Relaxed surfaces of NiMg2F6 (P42/mnm)

Miller indices refer to the conventional cell with roughly a = 4.6 Å, c = 9.2 Å. A slab's termination, or an adsorbate's site, needn't be the most stable one. Unless it was free, the lattice is the bulk crystal's, which may come from another functional.

A (110) slab (96 F, 32 Mg and 16 Ni atoms), relaxed in r2SCAN:
144
Lattice="9.1588 0 0 0 13.1046 0 0 0 26.7412" pbc="T T F"
F 1.514 3.275 7.143
F 4.579 3.274 7.146
F 7.645 3.275 7.143
F 1.514 9.827 7.143
F 4.579 9.826 7.146
F 7.645 9.827 7.143
Ni 0 3.275 8.332
Mg 3.053 3.275 8.269
Mg 6.106 3.275 8.269
Ni 0 9.828 8.332
Mg 3.053 9.828 8.269
Mg 6.106 9.828 8.269
F 0 1.221 8.364
F 3.04 1.237 8.368
F 6.119 1.237 8.368
F 0 5.33 8.364
F 3.04 5.314 8.366
F 6.118 5.314 8.366
F 0 7.773 8.364
F 3.04 7.789 8.368
F 6.119 7.789 8.368
F 0 11.882 8.364
F 3.04 11.867 8.366
F 6.118 11.867 8.366
Ni 4.579 0 8.538
Ni 4.579 6.552 8.538
Mg 1.525 -0.001 8.587
Mg 7.634 -0.001 8.587
Mg 1.525 6.552 8.587
Mg 7.634 6.552 8.587
F 1.568 3.276 9.699
F 4.579 3.276 9.683
F 7.59 3.276 9.699
F 1.568 9.828 9.699
F 4.579 9.828 9.683
F 7.59 9.828 9.699
F 1.543 0 10.503
F 4.579 0 10.493
F 7.616 0 10.503
F 1.543 6.553 10.503
F 4.579 6.553 10.493
F 7.616 6.553 10.503
F 0 1.992 11.715
F 3.04 1.971 11.719
F 6.119 1.971 11.719
Mg 1.534 3.276 11.654
Ni 4.579 3.276 11.657
Mg 7.625 3.276 11.654
F 0 4.561 11.714
F 3.04 4.581 11.718
F 6.118 4.581 11.718
F 0 8.544 11.715
F 3.04 8.524 11.719
F 6.119 8.524 11.719
Mg 1.534 9.829 11.654
Ni 4.579 9.828 11.657
Mg 7.625 9.829 11.654
F 0 11.113 11.714
F 3.04 11.134 11.718
F 6.118 11.134 11.718
Ni 0 0 11.812
Mg 3.054 0 11.812
Mg 6.105 0 11.812
Ni 0 6.552 11.812
Mg 3.054 6.552 11.812
Mg 6.105 6.552 11.812
F 1.541 -0.001 13.089
F 4.579 0 13.066
F 7.617 -0.001 13.089
F 1.541 6.552 13.089
F 4.579 6.552 13.066
F 7.617 6.552 13.089
F 1.541 3.277 13.652
F 4.579 3.277 13.675
F 7.617 3.277 13.652
F 1.541 9.829 13.652
F 4.579 9.829 13.675
F 7.617 9.829 13.652
Ni 0 3.276 14.929
Mg 3.054 3.277 14.929
Mg 6.105 3.277 14.929
Ni 0 9.829 14.929
Mg 3.054 9.829 14.929
Mg 6.105 9.829 14.929
F 0 1.285 15.025
F 3.04 1.305 15.023
F 6.118 1.305 15.023
F 3.04 5.248 15.024
F 6.118 5.248 15.024
F 0 5.268 15.028
F 0 7.837 15.025
F 3.04 7.858 15.023
F 6.118 7.858 15.023
F 0 11.821 15.028
F 3.04 11.8 15.024
F 6.118 11.8 15.024
Mg 1.534 0.001 15.088
Ni 4.579 0.001 15.085
Mg 7.625 0.001 15.088
Mg 1.534 6.553 15.088
Ni 4.579 6.553 15.085
Mg 7.625 6.553 15.088
F 1.543 3.275 16.238
F 4.579 3.275 16.247
F 7.616 3.275 16.238
F 1.543 9.828 16.238
F 4.579 9.828 16.247
F 7.616 9.828 16.238
F 1.568 0.003 17.044
F 7.591 0.003 17.044
F 1.568 6.555 17.044
F 7.591 6.555 17.044
F 4.579 0.002 17.059
F 4.579 6.554 17.059
Mg 1.525 3.276 18.154
Ni 4.579 3.277 18.202
Mg 7.634 3.276 18.154
Mg 1.525 9.828 18.154
Ni 4.579 9.829 18.202
Mg 7.634 9.828 18.154
Ni 0 0 18.41
F 3.04 2.039 18.375
F 6.119 2.039 18.375
F 0 2.055 18.378
F 0 4.498 18.374
F 3.04 4.514 18.371
F 6.119 4.514 18.371
Ni 0 6.553 18.41
F 0 8.607 18.378
F 3.04 8.591 18.375
F 6.119 8.591 18.375
F 0 11.051 18.374
F 3.04 11.067 18.371
F 6.119 11.067 18.371
Mg 3.053 0 18.472
Mg 6.106 0 18.472
Mg 3.053 6.553 18.472
Mg 6.106 6.553 18.472
F 1.513 6.551 19.6
F 4.579 6.55 19.597
F 7.645 6.551 19.6
F 1.513 13.103 19.6
F 4.579 13.102 19.597
F 7.645 13.103 19.6

A (100) slab (48 F, 16 Mg and 8 Ni atoms), relaxed in r2SCAN:
72
Lattice="4.6332 0 0 0 9.1588 0 0 0 32.3695" pbc="T T F"
F 3.002 0 7.096
F 3.039 3.066 7.116
F 3.039 6.093 7.116
Mg 2.412 1.528 8.064
Ni 2.345 4.579 8.071
Mg 2.412 7.631 8.064
F 1.333 0 8.904
F 1.327 3.014 8.912
F 1.327 6.145 8.912
F 3.704 1.536 9.514
F 3.701 4.579 9.52
F 3.704 7.623 9.514
Ni 0.027 0 10.396
Mg 0.02 3.051 10.385
Mg 0.02 6.108 10.385
F 0.963 1.545 11.288
F 0.953 4.579 11.261
F 0.963 7.614 11.288
F 3.265 0 11.826
F 3.275 3.039 11.808
F 3.275 6.12 11.808
Mg 2.343 1.529 12.709
Ni 2.342 4.579 12.705
Mg 2.343 7.63 12.709
F 1.425 0 13.603
F 1.413 3.04 13.613
F 1.413 6.119 13.613
F 3.732 1.542 14.12
F 3.742 4.579 14.13
F 3.732 7.617 14.12
Ni 0.024 0 15.026
Mg 0.024 3.052 15.026
Mg 0.024 6.107 15.026
F 0.949 1.541 15.934
F 0.936 4.579 15.923
F 0.949 7.617 15.934
F 3.253 0 16.447
F 3.265 3.038 16.435
F 3.265 6.121 16.435
Mg 2.34 1.528 17.344
Ni 2.34 4.579 17.343
Mg 2.34 7.631 17.344
F 1.426 0 18.24
F 1.415 3.038 18.25
F 1.415 6.121 18.25
F 3.73 1.539 18.756
F 3.742 4.579 18.766
F 3.73 7.619 18.756
Ni 0.025 0 19.665
Mg 0.026 3.05 19.66
Mg 0.026 6.108 19.66
F 0.948 4.579 20.544
F 0.958 1.541 20.562
F 0.958 7.618 20.562
F 3.268 0 21.107
F 3.279 3.034 21.081
F 3.279 6.124 21.081
Mg 2.336 1.528 21.984
Ni 2.343 4.579 21.973
Mg 2.336 7.63 21.984
F 1.386 0 22.851
F 1.389 3.043 22.857
F 1.389 6.115 22.857
F 3.645 1.566 23.456
F 3.651 4.579 23.465
F 3.645 7.593 23.456
Ni 0.027 0 24.298
Mg 0.096 3.052 24.305
Mg 0.096 6.107 24.305
F 0.721 1.514 25.254
F 0.684 4.579 25.274
F 0.721 7.645 25.254

A (210) slab (72 F, 24 Mg and 12 Ni atoms), relaxed in r2SCAN with the first 48 atoms held:
108
Lattice="9.1588 0 0 0 10.3601 0 0 0 27.3559" pbc="T T F"
F 1.541 5.806 11.304
F 4.579 5.811 11.32
F 7.618 5.806 11.304
Mg 1.528 9.324 11.498
Ni 4.579 9.324 11.498
Mg 7.63 9.324 11.498
F 1.541 2.482 11.692
F 4.579 2.477 11.676
F 7.618 2.482 11.692
F 0 8.11 11.903
F 3.038 8.094 11.908
F 6.121 8.094 11.908
Ni 0 6.216 12.534
Mg 3.051 6.216 12.534
Mg 6.108 6.216 12.534
F 0 4.322 13.165
F 3.038 4.338 13.16
F 6.121 4.338 13.16
F 1.541 9.95 13.376
F 4.579 9.955 13.392
F 7.618 9.95 13.376
Mg 1.528 3.108 13.57
Ni 4.579 3.108 13.57
Mg 7.63 3.108 13.57
F 4.579 6.621 13.748
F 1.541 6.626 13.764
F 7.618 6.626 13.764
F 0 1.894 13.975
F 3.038 1.878 13.98
F 6.121 1.878 13.98
Ni 0 0 14.606
Mg 3.051 0 14.606
Mg 6.108 0 14.606
F 0 8.466 15.237
F 3.038 8.482 15.232
F 6.121 8.482 15.232
F 1.541 3.734 15.448
F 7.618 3.734 15.448
F 4.579 3.739 15.464
Mg 1.528 7.252 15.642
Ni 4.579 7.252 15.642
Mg 7.63 7.252 15.642
F 1.541 0.41 15.836
F 4.579 0.405 15.82
F 7.618 0.41 15.836
F 0 6.038 16.047
F 3.038 6.022 16.052
F 6.121 6.022 16.052
F 1.51 8.17 7.207
F 4.579 8.179 7.202
F 7.648 8.17 7.207
Mg 3.053 8.214 8.328
Mg 6.105 8.214 8.328
Ni 0 8.267 8.381
F 0 6.292 8.864
F 3.039 6.278 8.851
F 6.119 6.278 8.851
F 1.523 1.656 9.256
F 4.579 1.666 9.267
F 7.635 1.656 9.256
Mg 1.522 5.167 9.507
Ni 4.579 5.152 9.48
Mg 7.637 5.167 9.507
F 1.567 8.62 9.636
F 4.579 8.634 9.612
F 7.592 8.62 9.636
F 0 3.974 9.677
F 3.042 3.961 9.735
F 6.117 3.961 9.735
Ni 0 2.015 10.403
Mg 3.052 1.996 10.375
Mg 6.107 1.996 10.375
F 0 0.13 11.09
F 3.039 0.157 11.096
F 6.12 0.157 11.096
Ni 0 4.154 16.677
Mg 3.054 4.167 16.683
Mg 6.105 4.167 16.683
F 0 2.266 17.416
F 3.033 2.274 17.391
F 6.126 2.274 17.391
F 1.565 7.925 17.495
F 4.579 7.913 17.509
F 7.594 7.925 17.495
Mg 1.528 0.995 17.663
Ni 4.579 1.027 17.678
Mg 7.631 0.995 17.663
F 1.537 4.523 17.891
F 4.579 4.531 17.881
F 7.622 4.523 17.891
F 0 10.305 18.214
F 3.054 10.28 18.203
F 6.105 10.28 18.203
Ni 0 8.309 18.82
Mg 3.05 8.312 18.88
Mg 6.109 8.312 18.88
F 0 6.39 19.431
F 3.02 6.399 19.428
F 6.139 6.399 19.428
Mg 1.522 5.115 19.757
Mg 7.637 5.115 19.757
Ni 4.579 5.159 19.773
F 1.513 8.738 19.93
F 4.579 8.71 19.927
F 7.645 8.738 19.93
F 3.059 4.101 20.322
F 6.1 4.101 20.322
F 0 4.119 20.354

A (103) slab (120 F, 40 Mg and 20 Ni atoms), relaxed in r2SCAN:
180
Lattice="9.2663 0 0 0 16.6457 0 0 0 26.0821" pbc="T T F"
F 0.909 2.139 7.234
F 5.543 2.139 7.234
F 1.39 4.894 7.224
F 6.023 4.894 7.224
F 0.938 7.67 7.229
F 5.571 7.67 7.229
F 1.407 10.462 7.234
F 6.04 10.462 7.234
F 0.926 13.216 7.224
F 5.559 13.216 7.224
F 1.378 15.992 7.229
F 6.011 15.992 7.229
Mg 0.133 0.58 7.998
Mg 4.766 0.58 7.998
Ni 2.214 3.345 7.985
Ni 6.847 3.345 7.985
Mg 0.14 6.131 7.998
Mg 4.774 6.131 7.998
Mg 2.183 8.903 7.998
Mg 6.817 8.903 7.998
Ni 0.102 11.668 7.985
Ni 4.735 11.668 7.985
Mg 2.176 14.454 7.998
Mg 6.809 14.454 7.998
F 3.231 7.259 8.637
F 7.865 7.259 8.637
F 3.718 15.582 8.637
F 8.352 15.582 8.637
F 3.213 1.679 8.663
F 7.847 1.679 8.663
F 3.731 4.498 8.67
F 8.364 4.498 8.67
F 3.736 10.002 8.663
F 8.369 10.002 8.663
F 3.219 12.821 8.67
F 7.852 12.821 8.67
F 0.891 0.475 9.792
F 5.524 0.475 9.792
F 1.426 3.23 9.799
F 6.059 3.23 9.799
F 0.893 6 9.795
F 5.526 6 9.795
F 1.426 8.798 9.792
F 6.059 8.798 9.792
F 0.89 11.553 9.799
F 5.524 11.553 9.799
F 1.424 14.323 9.795
F 6.057 14.323 9.795
Mg 2.342 1.609 10.489
Mg 6.975 1.609 10.489
Mg 4.612 4.38 10.489
Mg 9.246 4.38 10.489
Ni 2.346 7.156 10.491
Ni 6.979 7.156 10.491
Mg 4.608 9.932 10.489
Mg 9.241 9.932 10.489
Mg 2.337 12.702 10.489
Mg 6.97 12.702 10.489
Ni 4.604 15.479 10.491
Ni 9.237 15.479 10.491
F 3.751 2.757 11.228
F 8.384 2.757 11.228
F 3.198 11.08 11.228
F 7.832 11.08 11.228
F 3.208 5.517 11.259
F 7.842 5.517 11.259
F 3.764 8.309 11.252
F 8.397 8.309 11.252
F 3.741 13.84 11.259
F 8.375 13.84 11.259
F 3.186 16.632 11.252
F 7.819 16.632 11.252
F 1.454 1.555 12.287
F 6.087 1.555 12.287
F 0.877 4.343 12.279
F 5.51 4.343 12.279
F 1.448 7.104 12.303
F 6.081 7.104 12.303
F 0.863 9.878 12.287
F 5.496 9.878 12.287
F 1.44 12.666 12.279
F 6.073 12.666 12.279
F 0.869 15.426 12.303
F 5.502 15.426 12.303
Ni 0 2.698 13.041
Ni 4.633 2.698 13.041
Mg 2.32 5.473 13.039
Mg 6.954 5.473 13.039
Mg 0.004 8.247 13.044
Mg 4.637 8.247 13.044
Ni 2.317 11.021 13.041
Ni 6.95 11.021 13.041
Mg 4.629 13.796 13.039
Mg 9.262 13.796 13.039
Mg 2.313 16.57 13.044
Mg 6.946 16.57 13.044
F 3.756 1.054 13.803
F 8.389 1.054 13.803
F 3.179 3.842 13.795
F 7.812 3.842 13.795
F 3.765 6.616 13.779
F 8.398 6.616 13.779
F 3.193 9.377 13.803
F 7.827 9.377 13.803
F 3.771 12.165 13.795
F 8.404 12.165 13.795
F 3.185 14.939 13.779
F 7.818 14.939 13.779
F 1.448 5.411 14.83
F 6.081 5.411 14.83
F 0.891 8.203 14.823
F 5.525 8.203 14.823
F 0.869 13.733 14.83
F 5.502 13.733 14.83
F 1.425 16.525 14.823
F 6.058 16.525 14.823
F 0.882 2.64 14.854
F 5.515 2.64 14.854
F 1.435 10.962 14.854
F 6.068 10.962 14.854
Mg 0.021 1.017 15.593
Mg 4.654 1.017 15.593
Mg 2.291 3.787 15.593
Mg 6.925 3.787 15.593
Ni 0.029 6.563 15.591
Ni 4.662 6.563 15.591
Mg 2.296 9.34 15.593
Mg 6.929 9.34 15.593
Mg 0.025 12.11 15.593
Mg 4.658 12.11 15.593
Ni 2.288 14.886 15.591
Ni 6.921 14.886 15.591
F 3.207 2.166 16.284
F 7.84 2.166 16.284
F 3.742 4.921 16.29
F 8.376 4.921 16.29
F 3.209 7.719 16.287
F 7.842 7.719 16.287
F 3.743 10.489 16.284
F 8.376 10.489 16.284
F 3.207 13.244 16.29
F 7.84 13.244 16.29
F 3.741 16.042 16.287
F 8.374 16.042 16.287
F 0.902 0.899 17.412
F 5.535 0.899 17.412
F 1.42 3.717 17.419
F 6.053 3.717 17.419
F 0.914 6.46 17.445
F 5.547 6.46 17.445
F 1.415 9.222 17.412
F 6.048 9.222 17.412
F 0.896 12.04 17.419
F 5.53 12.04 17.419
F 1.402 14.783 17.445
F 6.035 14.783 17.445
Ni 2.419 2.051 18.098
Ni 7.052 2.051 18.098
Mg 4.5 4.816 18.085
Mg 9.133 4.816 18.085
Mg 2.457 7.588 18.084
Mg 7.09 7.588 18.084
Ni 4.531 10.374 18.098
Ni 9.164 10.374 18.098
Mg 2.45 13.139 18.085
Mg 7.083 13.139 18.085
Mg 4.493 15.911 18.084
Mg 9.126 15.911 18.084
F 3.724 3.257 18.849
F 8.358 3.257 18.849
F 3.225 11.58 18.849
F 7.859 11.58 18.849
F 3.243 0.502 18.858
F 7.876 0.502 18.858
F 3.254 6.049 18.852
F 7.887 6.049 18.852
F 3.707 8.825 18.858
F 8.34 8.825 18.858
F 3.696 14.372 18.852
F 8.329 14.372 18.852
